Relaxed structures from a DFT study of these cases:
- bis(tert-butylimido)bis(dimethylamido)molybdenum adsorbed on a full inhibitor layer of aniline (bound by aniline → C6H6N* + ½ H2; 4.5 per nm²) on bare TiN(100)
- the reaction Mo(NtBu)2(NMe2)2 → Mo(NtBu)2(NMe2)* + NMe2* (Mo(NtBu)2(NMe2)2 = bis(tert-butylimido)bis(dimethylamido)molybdenum) at a full inhibitor layer of aniline (bound by aniline → C6H6N* + ½ H2; 4.5 per nm²) on bare TiN(100)
- the reaction [C6H6N]* + Mo(NtBu)2(NMe2)2 → NMe2* + [C6H6N]Mo(NtBu)2(NMe2) (Mo(NtBu)2(NMe2)2 = bis(tert-butylimido)bis(dimethylamido)molybdenum) at a full inhibitor layer of aniline (bound by aniline → C6H6N* + ½ H2; 4.5 per nm²) on bare TiN(100)
- bis(tert-butylimido)bis(dimethylamido)molybdenum adsorbed on a full inhibitor layer of aniline (bound by aniline → C6H6N* + ½ H2; 4.5 per nm²), less one molecule per cell, on bare TiN(100)
- the reaction [C6H5N]H* + Mo(NtBu)2(NMe2)2 → [C6H5N]Mo(NtBu)2(NMe2)* + HNMe2 (Mo(NtBu)2(NMe2)2 = bis(tert-butylimido)bis(dimethylamido)molybdenum) at a full inhibitor layer of aniline (bound by aniline → C6H6N* + ½ H2; 4.5 per nm²), less one molecule per cell, on bare TiN(100)
- the reaction Mo(NtBu)2(NMe2)2 → Mo(NtBu)2(NMe2)* + NMe2* (Mo(NtBu)2(NMe2)2 = bis(tert-butylimido)bis(dimethylamido)molybdenum) at a full inhibitor layer of aniline (bound by aniline → C6H6N* + ½ H2; 4.5 per nm²), less one molecule per cell, on bare TiN(100)

They can include metastable forms and reference structures, such as a clean host or a free molecule. Learned potentials proposed many of the starting structures, and made any amorphous part.

A slab (C54H72MoN91Ti80), relaxed in r2SCAN+rVV10 with the first 80 atoms held:
298
Lattice="13.3585 0 0 0 13.3585 0 0 0 32.5" pbc="T T F"
N 0 0 6
N 6.679 0 6
Ti 4.676 0.668 6
Ti 11.355 0.668 6
N 2.672 1.336 6
N 9.351 1.336 6
Ti 0.668 2.004 6
Ti 7.347 2.004 6
N 5.343 2.672 6
N 12.023 2.672 6
Ti 3.34 3.34 6
Ti 10.019 3.34 6
N 1.336 4.008 6
N 8.015 4.008 6
Ti 6.011 4.676 6
Ti 12.691 4.676 6
N 4.008 5.343 6
N 10.687 5.343 6
Ti 2.004 6.011 6
Ti 8.683 6.011 6
N 0 6.679 6
N 6.679 6.679 6
Ti 4.676 7.347 6
Ti 11.355 7.347 6
N 2.672 8.015 6
N 9.351 8.015 6
Ti 0.668 8.683 6
Ti 7.347 8.683 6
N 5.343 9.351 6
N 12.023 9.351 6
Ti 3.34 10.019 6
Ti 10.019 10.019 6
N 1.336 10.687 6
N 8.015 10.687 6
Ti 6.011 11.355 6
Ti 12.691 11.355 6
N 4.008 12.023 6
N 10.687 12.023 6
Ti 2.004 12.691 6
Ti 8.683 12.691 6
Ti 0 0 8.112
Ti 6.679 0 8.112
N 4.676 0.668 8.112
N 11.355 0.668 8.112
Ti 2.672 1.336 8.112
Ti 9.351 1.336 8.112
N 0.668 2.004 8.112
N 7.347 2.004 8.112
Ti 5.343 2.672 8.112
Ti 12.023 2.672 8.112
N 3.34 3.34 8.112
N 10.019 3.34 8.112
Ti 1.336 4.008 8.112
Ti 8.015 4.008 8.112
N 6.011 4.676 8.112
N 12.691 4.676 8.112
Ti 4.008 5.343 8.112
Ti 10.687 5.343 8.112
N 2.004 6.011 8.112
N 8.683 6.011 8.112
Ti 0 6.679 8.112
Ti 6.679 6.679 8.112
N 4.676 7.347 8.112
N 11.355 7.347 8.112
Ti 2.672 8.015 8.112
Ti 9.351 8.015 8.112
N 0.668 8.683 8.112
N 7.347 8.683 8.112
Ti 5.343 9.351 8.112
Ti 12.023 9.351 8.112
N 3.34 10.019 8.112
N 10.019 10.019 8.112
Ti 1.336 10.687 8.112
Ti 8.015 10.687 8.112
N 6.011 11.355 8.112
N 12.691 11.355 8.112
Ti 4.008 12.023 8.112
Ti 10.687 12.023 8.112
N 2.004 12.691 8.112
N 8.683 12.691 8.112
N -0.001 0.007 10.241
Ti 4.689 0.656 10.227
Ti 11.347 0.656 10.233
N 2.677 1.329 10.249
N 9.353 1.334 10.24
Ti 0.686 2.029 10.216
Ti 7.354 1.986 10.227
N 5.342 2.676 10.239
N 12.015 2.676 10.241
Ti 3.318 3.344 10.227
Ti 9.99 3.37 10.236
Ti 6.055 4.69 10.233
Ti 12.715 4.684 10.219
N 4.007 5.342 10.244
N 10.684 5.348 10.248
Ti 1.962 6.003 10.227
Ti 8.648 6.005 10.224
Ti 4.694 7.334 10.221
Ti 11.382 7.326 10.226
N 2.676 8.007 10.24
Ti 0.677 8.689 10.232
Ti 7.348 8.677 10.231
N 12.017 9.349 10.24
N 5.338 9.359 10.241
Ti 3.309 10.031 10.224
Ti 9.991 10.045 10.228
Ti 12.725 11.341 10.222
Ti 6.052 11.368 10.237
N 4.015 12.02 10.246
N 10.689 12.022 10.243
Ti 1.992 12.678 10.23
Ti 8.652 12.677 10.22
N 6.677 0.001 10.259
N 1.338 4.009 10.25
N 8.016 4 10.256
N 0 6.686 10.255
N 6.677 6.685 10.26
N 9.359 8.011 10.25
N 1.338 10.685 10.258
N 8.015 10.68 10.259
Ti 9.357 1.332 12.236
Ti 5.351 2.653 12.218
Ti 12.027 2.664 12.223
Ti 3.998 5.352 12.237
Ti 2.653 8.029 12.238
Ti 9.346 8.019 12.238
Ti 5.351 9.338 12.219
Ti 12.042 9.341 12.227
Ti 3.997 12.034 12.241
Ti 13.351 13.356 12.229
N 4.652 0.667 12.336
Ti 2.653 1.347 12.28
N 0.658 1.988 12.309
N 7.351 1.983 12.3
N 3.363 3.345 12.336
N 6.009 4.677 12.334
N 12.675 4.663 12.302
Ti 10.683 5.366 12.279
N 8.688 6.021 12.322
N 4.646 7.351 12.321
N 11.352 7.362 12.307
N 0.673 8.693 12.334
N 7.348 8.68 12.333
N 3.358 10.018 12.335
N 10.032 10.002 12.322
N 12.684 11.359 12.348
Ti 10.689 12.037 12.256
N 1.999 12.7 12.348
N 8.706 12.694 12.324
N 11.36 0.673 12.388
N 10.026 3.341 12.356
N 2.009 6.016 12.359
N 6.013 11.351 12.36
Ti 1.359 4 12.486
Ti 8.028 3.988 12.509
Ti 0.003 6.637 12.484
Ti 6.656 6.676 12.502
Ti 1.359 10.698 12.534
Ti 8.049 10.685 12.524
Ti 6.667 13.352 12.538
H 10.784 11.04 14.209
H 4.945 4.72 14.42
H 3.029 8.625 14.384
N 6.62 0.243 14.5
H 9.829 2.031 14.459
H 3.222 2.122 14.454
N 1.217 3.852 14.454
N 7.89 3.9 14.473
N 13.241 6.625 14.483
N 6.531 6.882 14.496
N 8.135 10.715 14.513
N 1.413 10.761 14.524
H 11.083 5.02 14.572
H 5.174 11.338 14.577
H 7.159 1.06 14.78
H 0.577 4.556 14.831
H 7.187 4.565 14.785
H 7.114 7.652 14.818
H 0.637 7.166 14.903
H 7.216 10.624 14.941
H 1.048 11.628 14.912
C 2.353 1.797 15.029
C 10.934 6.036 14.961
C 12.049 6.885 15.118
C 1.28 2.707 15.194
C 10.388 11.381 15.161
H 8.845 5.755 15.305
C 2.459 8.712 15.308
C 9.422 2.274 15.438
C 4.998 5.209 15.389
C 5.819 6.35 15.541
C 9.69 6.405 15.465
C 1.685 9.87 15.527
C 9.028 11.144 15.456
C 5.267 11.851 15.53
C 8.438 3.271 15.56
C 6.005 13.053 15.595
H 3.295 13.341 15.676
C 2.434 0.631 15.784
C 11.88 8.05 15.886
H 12.333 11.904 15.86
C 0.278 2.361 16.125
H 3.231 6.88 16.086
H 12.738 8.69 16.053
C 11.295 11.761 16.139
C 9.531 7.596 16.16
H 12.794 3.031 16.264
H 3.741 3.744 16.309
C 2.65 7.765 16.304
H 10.691 0.868 16.41
C 10.645 8.396 16.401
C 4.351 4.625 16.47
C 9.95 1.642 16.552
H 8.565 7.879 16.554
H 4.154 10.357 16.588
C 1.441 0.318 16.703
C 4.699 11.291 16.67
C 5.904 6.894 16.843
C 1.19 10.057 16.836
C 8.634 11.341 16.8
C 6.106 0.32 16.857
C 0.364 1.191 16.86
H 6.669 1.245 16.936
C 8.047 3.632 16.869
H 7.309 4.418 16.997
H 6.482 7.8 16.997
H 10.547 9.301 16.986
H 0.587 10.932 17.043
H 7.595 11.178 17.07
H 1.54 12.793 17.321
H 12.7 5.079 17.544
C 10.89 11.928 17.457
H 12.941 0.965 17.578
C 2.117 7.954 17.573
C 4.488 5.155 17.747
C 9.54 1.999 17.83
C 1.406 9.122 17.834
C 9.545 11.719 17.769
H 11.122 4.326 17.873
C 5.265 6.301 17.916
C 4.819 11.919 17.903
C 8.597 3.016 17.977
C 5.52 13.124 17.98
C 11.843 5.067 18.223
H 11.369 6.049 18.185
H 11.598 12.216 18.225
H 2.274 7.213 18.345
H 3.994 4.692 18.592
H 9.956 1.502 18.699
H 8.295 7.465 18.799
H 0.989 9.296 18.82
H 4.37 11.482 18.786
H 9.2 11.855 18.788
H 5.619 0.276 18.932
H 5.366 6.745 18.9
H 0.384 3.236 19.013
H 8.309 3.355 18.965
H 8.062 9.213 19.022
H 10.789 7.888 19.245
H 12.133 2.601 19.395
H 0.9 5.667 19.447
C 8.084 8.245 19.531
C 12.311 4.743 19.645
H 10.503 9.599 19.599
C 12.893 3.325 19.694
H 12.988 6.771 20.008
H 7.101 8.055 19.967
C 10.522 8.595 20.03
C 0.018 5.754 20.086
H 6.481 3.802 20.443
N 11.199 4.806 20.558
C 9.158 8.234 20.624
H 8.128 2.021 20.704
H 13.226 3.084 20.705
H 11.288 8.556 20.808
H 0.313 5.57 21.121
H 6.789 5.38 21.199
N 9.203 6.913 21.194
C 6.946 4.308 21.304
H 8.717 10.241 21.326
H 9.696 2.396 21.445
N 8.36 4.012 21.377
C 8.624 2.593 21.503
Mo 9.84 5.313 21.544
C 8.791 9.229 21.732
H 6.416 3.965 22.205
H 7.833 8.963 22.181
H 8.257 2.201 22.463
H 9.553 9.222 22.513
H 12.162 4.092 23.07
N 10.525 5.36 23.388
C 11.734 4.715 23.853
H 9.04 6.695 24.035
H 12.486 5.458 24.159
C 9.939 6.207 24.407
H 11.53 4.081 24.728
H 10.647 6.985 24.73
H 9.669 5.62 25.296

A slab (C54H72MoN91Ti80), relaxed in r2SCAN+rVV10 with the first 80 atoms held:
298
Lattice="13.3585 0 0 0 13.3585 0 0 0 32.5" pbc="T T F"
N 0 0 6
N 6.679 0 6
Ti 4.676 0.668 6
Ti 11.355 0.668 6
N 2.672 1.336 6
N 9.351 1.336 6
Ti 0.668 2.004 6
Ti 7.347 2.004 6
N 5.343 2.672 6
N 12.023 2.672 6
Ti 3.34 3.34 6
Ti 10.019 3.34 6
N 1.336 4.008 6
N 8.015 4.008 6
Ti 6.011 4.676 6
Ti 12.691 4.676 6
N 4.008 5.343 6
N 10.687 5.343 6
Ti 2.004 6.011 6
Ti 8.683 6.011 6
N 0 6.679 6
N 6.679 6.679 6
Ti 4.676 7.347 6
Ti 11.355 7.347 6
N 2.672 8.015 6
N 9.351 8.015 6
Ti 0.668 8.683 6
Ti 7.347 8.683 6
N 5.343 9.351 6
N 12.023 9.351 6
Ti 3.34 10.019 6
Ti 10.019 10.019 6
N 1.336 10.687 6
N 8.015 10.687 6
Ti 6.011 11.355 6
Ti 12.691 11.355 6
N 4.008 12.023 6
N 10.687 12.023 6
Ti 2.004 12.691 6
Ti 8.683 12.691 6
Ti 0 0 8.112
Ti 6.679 0 8.112
N 4.676 0.668 8.112
N 11.355 0.668 8.112
Ti 2.672 1.336 8.112
Ti 9.351 1.336 8.112
N 0.668 2.004 8.112
N 7.347 2.004 8.112
Ti 5.343 2.672 8.112
Ti 12.023 2.672 8.112
N 3.34 3.34 8.112
N 10.019 3.34 8.112
Ti 1.336 4.008 8.112
Ti 8.015 4.008 8.112
N 6.011 4.676 8.112
N 12.691 4.676 8.112
Ti 4.008 5.343 8.112
Ti 10.687 5.343 8.112
N 2.004 6.011 8.112
N 8.683 6.011 8.112
Ti 0 6.679 8.112
Ti 6.679 6.679 8.112
N 4.676 7.347 8.112
N 11.355 7.347 8.112
Ti 2.672 8.015 8.112
Ti 9.351 8.015 8.112
N 0.668 8.683 8.112
N 7.347 8.683 8.112
Ti 5.343 9.351 8.112
Ti 12.023 9.351 8.112
N 3.34 10.019 8.112
N 10.019 10.019 8.112
Ti 1.336 10.687 8.112
Ti 8.015 10.687 8.112
N 6.011 11.355 8.112
N 12.691 11.355 8.112
Ti 4.008 12.023 8.112
Ti 10.687 12.023 8.112
N 2.004 12.691 8.112
N 8.683 12.691 8.112
N 0.002 0.004 10.243
Ti 4.686 0.662 10.224
Ti 11.363 0.666 10.232
N 2.679 1.339 10.23
N 9.358 1.334 10.233
Ti 0.684 2.029 10.216
Ti 7.355 1.995 10.219
N 5.336 2.672 10.239
N 12.021 2.685 10.243
Ti 3.326 3.388 10.233
Ti 9.991 3.361 10.226
N 8.012 4.006 10.248
Ti 6.028 4.665 10.223
Ti 12.725 4.704 10.234
N 10.691 5.344 10.244
Ti 1.987 5.988 10.248
Ti 8.675 6.015 10.217
N 6.676 6.686 10.229
Ti 4.663 7.307 10.225
Ti 11.343 7.348 10.239
N 2.673 8.007 10.235
Ti 0.665 8.657 10.235
Ti 7.381 8.697 10.219
N 12.018 9.349 10.246
N 5.343 9.354 10.241
Ti 3.302 10.038 10.224
Ti 9.992 10.011 10.227
Ti 12.734 11.334 10.234
Ti 6.049 11.378 10.238
N 4.014 12.024 10.241
Ti 1.99 12.674 10.219
Ti 8.652 12.683 10.221
N 6.677 0.007 10.262
N 1.334 4.008 10.268
N 4.009 5.343 10.261
N 13.354 6.681 10.273
N 9.354 8.011 10.255
N 1.334 10.675 10.258
N 8.019 10.69 10.258
N 10.694 12.018 10.25
Ti 2.641 1.333 12.236
Ti 9.367 1.334 12.216
Ti 5.347 2.67 12.225
Ti 12.029 2.666 12.229
Ti 10.667 5.346 12.241
Ti 6.662 6.669 12.224
Ti 2.68 8.009 12.215
Ti 5.36 9.369 12.208
Ti 12.018 9.352 12.24
Ti 4.009 12.037 12.23
Ti 10.709 12.043 12.236
Ti 0.001 13.349 12.239
N 4.657 0.67 12.344
N 0.658 1.99 12.296
N 7.361 2.004 12.273
N 3.36 3.337 12.349
N 6.016 4.665 12.304
N 2.006 6.005 12.322
N 8.67 5.985 12.26
N 11.334 7.349 12.339
N 0.674 8.669 12.306
N 7.336 8.692 12.318
N 3.345 10.024 12.323
N 10.036 10.018 12.326
N 2.009 12.691 12.329
N 8.716 12.716 12.292
N 11.363 0.672 12.396
N 10.014 3.342 12.378
N 12.674 4.694 12.381
N 4.676 7.375 12.353
Ti 8.053 10.69 12.425
N 6.012 11.367 12.401
N 12.693 11.351 12.388
Ti 6.658 0.016 12.498
Ti 1.355 3.98 12.525
Ti 8.021 3.991 12.517
Ti 4.027 5.345 12.548
Ti 9.299 8.011 12.491
Ti 1.36 10.675 12.522
Ti 13.334 6.655 12.585
H 2.862 1.503 14.287
H 3.708 9.336 14.328
N 8.984 7.65 14.414
N 6.819 0.418 14.48
N 1.255 3.676 14.495
N 7.71 4.013 14.493
N 4.192 5.591 14.52
H 7.076 6.667 14.491
H 0.801 7.736 14.545
N 1.347 10.568 14.547
N 8.348 11.015 14.508
H 7.401 1.245 14.589
H 9.923 5.741 14.564
N 0.164 6.938 14.55
H 4.349 2.945 14.673
H 6.789 4.402 14.681
H 7.738 11.82 14.66
H 10.073 2.812 14.779
H 4.17 6.58 14.753
H 7.09 8.428 14.84
H 10.952 7.156 14.918
H 10.29 9.26 14.874
H 0.521 11.025 14.925
H 4.953 11.928 14.945
C 2.019 1.413 14.978
H 0.849 4.466 14.991
C 9.939 6.766 15.018
C 7.661 7.505 14.956
C 9.449 11.203 15.241
C 1.275 2.57 15.297
C 3.341 9.403 15.342
C 10.466 10.2 15.376
H 2.616 12.792 15.508
C 4.35 3.443 15.638
H 11.697 5.245 15.645
C 2.106 10.057 15.567
C 6.313 0.06 15.706
C 9.588 3.075 15.714
C 8.338 3.727 15.674
C 4.259 4.843 15.673
C 2.006 0.282 15.783
C 5.306 12.448 15.833
H 8.973 13.248 15.788
C 0.097 6.483 15.856
C 9.676 12.439 15.934
H 7.684 7.234 16.019
H 9.736 6.588 16.081
H 5.061 8.441 16.149
C 11.525 10.359 16.226
C 12.424 5.657 16.333
H 12.243 9.55 16.341
H 1.933 7.441 16.419
C 4.109 8.908 16.383
C 0.565 2.531 16.516
H 4.343 1.613 16.732
C 10.771 12.625 16.73
H 7.565 1.416 16.825
C 4.339 2.692 16.799
H 0.029 3.419 16.822
C 1.089 6.868 16.779
H 7.971 9.608 16.791
C 6.789 0.661 16.892
H 11.188 2.337 16.913
C 10.207 2.798 16.923
C 7.749 4.082 16.908
H 6.778 4.568 16.904
C 4.231 5.451 16.944
C 1.704 10.15 16.919
C 1.287 0.27 16.97
H 4.149 6.527 17.006
C 11.696 11.563 16.989
H 3.937 11.454 17.127
C 4.744 12.167 17.067
H 10.946 0.236 17.181
H 0.76 10.619 17.152
C 0.583 1.417 17.333
H 12.694 11.854 17.313
H 1.347 12.773 17.631
C 12.325 5.359 17.686
C 3.69 9.017 17.704
H 6.505 9.216 17.707
C 7.442 9.775 17.728
H 7.2 10.837 17.807
H 9.324 7.717 17.884
C 4.292 3.306 18.046
H 11.488 4.763 18.025
C 2.476 9.65 17.952
C 6.23 0.36 18.121
C 9.609 3.147 18.131
C 8.373 3.793 18.108
C 4.248 4.694 18.105
C 1.017 6.512 18.112
C 5.191 12.799 18.223
H 0.05 1.449 18.281
H 4.295 8.636 18.518
C 13.292 5.783 18.59
H 7.775 7.236 18.597
H 1.82 6.808 18.777
C 8.673 7.84 18.751
H 4.279 2.706 18.948
C 8.288 9.313 18.918
N 9.468 10.136 18.937
H 6.586 0.885 19.002
H 7.887 4.078 19.036
H 2.121 9.763 18.968
H 8.558 12.797 19.034
H 10.114 2.953 19.07
H 4.204 5.199 19.065
Mo 10.909 11.086 19.083
H 4.732 12.578 19.179
H 9.126 0.995 19.632
H 13.215 5.525 19.64
H 9.196 7.463 19.629
C 9.093 13.28 19.849
H 11.648 7.688 20.04
H 0.7 8.473 20.035
N 10.44 12.75 19.972
N 12.115 10.341 20.121
H 6.631 8.896 20.239
C 7.52 9.53 20.226
H 7.205 10.571 20.313
H 11.284 1.113 20.815
H 8.531 13.133 20.782
C 11.197 0.039 21.024
C 11.541 8.143 21.026
C 0.547 8.962 20.997
H 8.142 9.275 21.087
C 12.441 9.371 21.146
H 1.195 9.838 21.061
H 12.197 12.975 21.093
H 10.498 8.429 21.167
H 11.806 7.402 21.784
H 0.826 8.264 21.79
H 10.694 13.288 21.995
C 12.221 10.054 22.503
H 11.18 10.364 22.605
H 12.859 10.934 22.598
H 12.462 9.361 23.313

A slab (C54H72MoN91Ti80), relaxed in r2SCAN+rVV10 with the first 80 atoms held:
298
Lattice="13.3585 0 0 0 13.3585 0 0 0 32.5" pbc="T T F"
N 0 0 6
N 6.679 0 6
Ti 4.676 0.668 6
Ti 11.355 0.668 6
N 2.672 1.336 6
N 9.351 1.336 6
Ti 0.668 2.004 6
Ti 7.347 2.004 6
N 5.343 2.672 6
N 12.023 2.672 6
Ti 3.34 3.34 6
Ti 10.019 3.34 6
N 1.336 4.008 6
N 8.015 4.008 6
Ti 6.011 4.676 6
Ti 12.691 4.676 6
N 4.008 5.343 6
N 10.687 5.343 6
Ti 2.004 6.011 6
Ti 8.683 6.011 6
N 0 6.679 6
N 6.679 6.679 6
Ti 4.676 7.347 6
Ti 11.355 7.347 6
N 2.672 8.015 6
N 9.351 8.015 6
Ti 0.668 8.683 6
Ti 7.347 8.683 6
N 5.343 9.351 6
N 12.023 9.351 6
Ti 3.34 10.019 6
Ti 10.019 10.019 6
N 1.336 10.687 6
N 8.015 10.687 6
Ti 6.011 11.355 6
Ti 12.691 11.355 6
N 4.008 12.023 6
N 10.687 12.023 6
Ti 2.004 12.691 6
Ti 8.683 12.691 6
Ti 0 0 8.112
Ti 6.679 0 8.112
N 4.676 0.668 8.112
N 11.355 0.668 8.112
Ti 2.672 1.336 8.112
Ti 9.351 1.336 8.112
N 0.668 2.004 8.112
N 7.347 2.004 8.112
Ti 5.343 2.672 8.112
Ti 12.023 2.672 8.112
N 3.34 3.34 8.112
N 10.019 3.34 8.112
Ti 1.336 4.008 8.112
Ti 8.015 4.008 8.112
N 6.011 4.676 8.112
N 12.691 4.676 8.112
Ti 4.008 5.343 8.112
Ti 10.687 5.343 8.112
N 2.004 6.011 8.112
N 8.683 6.011 8.112
Ti 0 6.679 8.112
Ti 6.679 6.679 8.112
N 4.676 7.347 8.112
N 11.355 7.347 8.112
Ti 2.672 8.015 8.112
Ti 9.351 8.015 8.112
N 0.668 8.683 8.112
N 7.347 8.683 8.112
Ti 5.343 9.351 8.112
Ti 12.023 9.351 8.112
N 3.34 10.019 8.112
N 10.019 10.019 8.112
Ti 1.336 10.687 8.112
Ti 8.015 10.687 8.112
N 6.011 11.355 8.112
N 12.691 11.355 8.112
Ti 4.008 12.023 8.112
Ti 10.687 12.023 8.112
N 2.004 12.691 8.112
N 8.683 12.691 8.112
N 13.357 0.008 10.242
Ti 4.701 0.654 10.219
Ti 11.347 0.655 10.234
N 2.677 1.33 10.243
N 9.353 1.333 10.239
Ti 0.68 2.046 10.208
Ti 7.358 1.994 10.232
N 5.34 2.678 10.245
N 12.013 2.675 10.243
Ti 3.308 3.357 10.219
Ti 9.991 3.365 10.235
N 1.337 4.01 10.246
Ti 6.056 4.686 10.237
Ti 12.726 4.677 10.221
N 4.008 5.344 10.247
N 10.687 5.346 10.249
Ti 1.957 5.988 10.226
Ti 8.645 6.003 10.222
Ti 4.695 7.335 10.219
Ti 11.387 7.326 10.224
N 2.676 8.003 10.241
N 9.36 8.011 10.244
Ti 0.677 8.689 10.227
Ti 7.348 8.681 10.223
N 12.017 9.347 10.238
N 5.337 9.358 10.239
Ti 3.312 10.034 10.224
Ti 9.992 10.045 10.228
Ti 12.722 11.336 10.222
Ti 6.049 11.365 10.239
N 4.014 12.021 10.244
N 10.687 12.023 10.243
Ti 1.988 12.671 10.223
Ti 8.648 12.681 10.223
N 6.678 0.003 10.263
N 8.017 4.001 10.261
N 0.001 6.684 10.257
N 6.677 6.685 10.26
N 1.338 10.682 10.258
N 8.015 10.683 10.257
Ti 2.668 1.341 12.228
Ti 9.35 1.335 12.235
Ti 5.354 2.66 12.225
Ti 12.021 2.662 12.226
Ti 3.998 5.347 12.23
Ti 2.663 8.03 12.226
Ti 9.353 8.019 12.225
Ti 5.347 9.342 12.218
Ti 12.04 9.343 12.224
Ti 3.989 12.028 12.241
Ti 10.689 12.033 12.247
Ti 13.355 13.352 12.228
N 4.642 0.67 12.326
N 0.658 1.977 12.293
N 7.349 1.998 12.319
N 3.372 3.332 12.329
N 12.67 4.667 12.307
Ti 10.683 5.364 12.264
N 8.695 6.022 12.325
N 4.647 7.348 12.326
N 11.349 7.356 12.318
N 0.678 8.69 12.318
N 7.354 8.69 12.299
N 10.029 10.004 12.332
N 2.001 12.705 12.347
N 8.701 12.694 12.334
N 11.36 0.669 12.388
N 10.035 3.336 12.36
N 6.001 4.683 12.361
N 2.016 6.014 12.366
N 3.353 10.013 12.351
N 6.008 11.349 12.367
N 12.681 11.358 12.355
Ti 8.038 3.999 12.5
Ti -0.001 6.645 12.483
Ti 6.664 6.688 12.467
Ti 1.354 10.683 12.508
Ti 8.044 10.682 12.514
Ti 6.653 13.343 12.517
Ti 1.338 3.977 12.711
H 10.715 10.956 14.287
N 1.256 3.604 14.437
N 6.533 0.25 14.489
H 9.57 1.81 14.472
N 7.985 3.985 14.498
H 11.161 5.12 14.541
N 13.271 6.767 14.47
N 6.657 7.085 14.467
H 2.932 8.551 14.465
N 1.351 10.736 14.527
N 8.062 10.668 14.529
H 5.095 11.334 14.629
H 5.216 4.856 14.678
H 7.197 7.924 14.669
H 7.074 1.067 14.761
H 7.426 4.775 14.807
H 0.681 7.313 14.855
H 7.121 10.647 14.914
H 0.9 11.581 14.869
H 2.919 1.638 15.066
C 11.031 6.066 15.078
C 12.144 6.926 15.223
C 0.983 2.59 15.263
C 10.318 11.204 15.267
C 9.142 2.068 15.439
C 2.48 8.774 15.43
C 1.932 1.561 15.525
C 8.942 11.007 15.516
C 5.13 11.914 15.548
C 8.372 3.24 15.572
C 5.326 5.412 15.605
H 8.999 5.675 15.574
C 6.059 6.621 15.597
C 1.707 9.946 15.579
C 5.845 13.134 15.568
H 12.321 3.225 15.709
C 9.835 6.335 15.731
C 13.073 2.464 15.902
H 12.254 11.651 16.025
C 12.014 7.998 16.13
H 3.397 7.076 16.342
H 12.861 8.66 16.275
C 11.208 11.527 16.277
H 9.952 0.325 16.351
C 1.655 0.516 16.396
C 9.408 1.244 16.518
C 2.795 7.961 16.509
H 2.168 4.547 16.614
C 9.711 7.431 16.575
H 2.414 13.12 16.579
H 4.067 10.435 16.667
C 4.559 11.398 16.705
C 5.853 0.49 16.79
H 6.372 1.442 16.827
C 12.811 1.418 16.777
H 4.384 3.896 16.753
C 4.867 4.864 16.79
C 6.182 7.302 16.833
C 10.819 8.248 16.78
H 6.675 8.27 16.844
C 8.007 3.604 16.893
C 1.315 10.266 16.901
C 8.521 11.166 16.859
C 0.424 0.452 17.049
H 7.462 4.528 17.048
H 8.775 7.63 17.078
H 7.467 11.048 17.093
H 0.737 11.166 17.059
H 0.656 5.203 17.243
H 11.838 1.358 17.251
H 10.744 9.104 17.441
C 1.619 4.779 17.527
C 10.777 11.664 17.591
H 0.825 2.912 17.746
C 8.982 1.586 17.796
H 3.155 2.509 17.769
C 2.379 8.293 17.795
H 0.21 13.015 17.751
H 10.699 5.025 17.938
C 9.42 11.475 17.865
C 4.622 12.094 17.908
C 5.261 13.335 17.929
C 8.303 2.79 17.971
C 5.058 5.515 18.006
C 5.703 6.753 18.007
C 1.645 9.463 17.976
H 2.18 5.492 18.128
N 1.392 3.544 18.326
H 11.477 11.897 18.385
H 9.166 0.919 18.629
H 11.984 7.041 18.599
H 2.651 7.67 18.64
C 2.641 2.828 18.676
H 10.931 3.521 18.846
H 4.174 11.679 18.803
H 5.316 0.547 18.852
C 10.887 4.605 18.932
H 4.726 5.072 18.936
H 5.832 7.297 18.937
H 9.053 11.579 18.881
H 7.977 3.094 18.962
H 1.321 9.754 18.971
H 2.39 1.942 19.259
H 3.277 3.488 19.26
N 12.133 5.142 19.464
H 11.492 0.566 19.623
H 10.043 4.881 19.576
C 12.115 6.592 19.588
Mo 0.22 4.017 20.048
H 13.047 6.949 20.019
H 0.601 0.067 20.079
H 11.272 6.908 20.216
N 13.003 2.478 20.642
C 11.355 0.727 20.693
H 10.542 1.443 20.826
H 3.715 5.94 20.988
C 0.427 0.254 21.14
N 1.282 4.932 21.1
H 11.066 13.138 21.156
C 12.645 1.262 21.324
H 1.349 0.639 21.581
H 3.851 4.265 21.557
H 0.176 12.667 21.624
C 3.547 5.275 21.837
H 1.842 7.414 21.832
C 2.07 5.299 22.249
H 4.174 5.607 22.667
C 1.665 6.72 22.656
C 12.43 1.557 22.81
H 11.65 2.309 22.938
H 0.606 6.753 22.915
H 2.091 3.307 23.096
H 12.127 0.647 23.332
H 13.35 1.93 23.262
C 1.823 4.321 23.398
H 2.247 7.049 23.52
H 0.769 4.329 23.681
H 2.422 4.597 24.269
